Relaxed structures from a DFT study of the extrinsic stacking fault on (1 1 1) with displacement vector 1/6[1 1 -2] on each of two planes in fcc Cu

They can include metastable forms and reference structures, such as a clean host or a free molecule. Learned potentials proposed many of the starting structures, and made any amorphous part.

The faulted cell (Cu20), relaxed in r2SCAN:
20
Lattice="2.5284 0 0.0002 1.2642 2.1896 -0.0008 0.0028 -0.0171 41.3014" pbc="T T T"
Cu 0 0 0
Cu 1.266 0.727 2.064
Cu 2.53 1.455 4.127
Cu 1.266 2.182 6.189
Cu 1.268 0.719 8.258
Cu 1.266 2.178 10.324
Cu 2.528 1.447 12.392
Cu 1.264 2.176 14.46
Cu 1.265 0.715 16.523
Cu 2.529 1.444 18.587
Cu 1.267 2.173 20.65
Cu 1.269 0.712 22.714
Cu 2.534 1.441 24.778
Cu 1.27 2.169 26.841
Cu 1.27 0.708 28.909
Cu 1.268 2.167 30.976
Cu 2.531 1.436 33.043
Cu 1.268 2.163 35.112
Cu 1.268 0.701 37.174
Cu 2.533 1.428 39.238
